Relaxed crystal structures

ThRu2SiC (Cmcm), relaxed in r2SCAN:
{"group": "Cmcm", "cell": {"a": 3.948, "b": 11.182, "c": 7.16}, "sites": [["Th", "4c", 0, 0.4445, 0.25], ["Ru", "8f", 0, 0.1642, 0.056], ["Si", "4c", 0, 0.7259, 0.25], ["C", "4a", 0, 0, 0]]}

ThAl3C (Cmcm), relaxed in r2SCAN:
{"group": "Cmcm", "cell": {"a": 3.876, "b": 11.867, "c": 7.639}, "sites": [["Th", "4c", 0, 0.4595, 0.25], ["Al", "8f", 0, 0.1616, 0.0535], ["Al", "4c", 0, 0.7366, 0.25], ["C", "4a", 0, 0, 0]]}

ThMg3C (Cmcm), relaxed in PBEsol:
{"group": "Cmcm", "cell": {"a": 3.508, "b": 15.986, "c": 7.62}, "sites": [["Th", "4c", 0, 0.471, 0.25], ["Mg", "8f", 0, 0.1334, 0.0569], ["Mg", "4c", 0, 0.7599, 0.25], ["C", "4a", 0, 0, 0]]}

Y3ZnC (Cmcm), relaxed in r2SCAN:
{"group": "Cmcm", "cell": {"a": 3.627, "b": 13.008, "c": 9.692}, "sites": [["Y", "4c", 0, 0.0561, 0.25], ["Y", "8f", 0, 0.3769, 0.053], ["Zn", "4c", 0, 0.7474, 0.25], ["C", "4a", 0, 0, 0]]}

Y3ZnC (Cmcm), relaxed in PBEsol:
{"group": "Cmcm", "cell": {"a": 3.557, "b": 12.768, "c": 9.604}, "sites": [["Y", "4c", 0, 0.0532, 0.25], ["Y", "8f", 0, 0.3746, 0.0523], ["Zn", "4c", 0, 0.7477, 0.25], ["C", "4a", 0, 0, 0]]}

YZn3C (Cmcm), relaxed in r2SCAN:
{"group": "Cmcm", "cell": {"a": 3.586, "b": 12.087, "c": 7.22}, "sites": [["Y", "4c", 0, 0.4713, 0.25], ["Zn", "8f", 0, 0.159, 0.0564], ["Zn", "4c", 0, 0.7453, 0.25], ["C", "4a", 0, 0, 0]]}
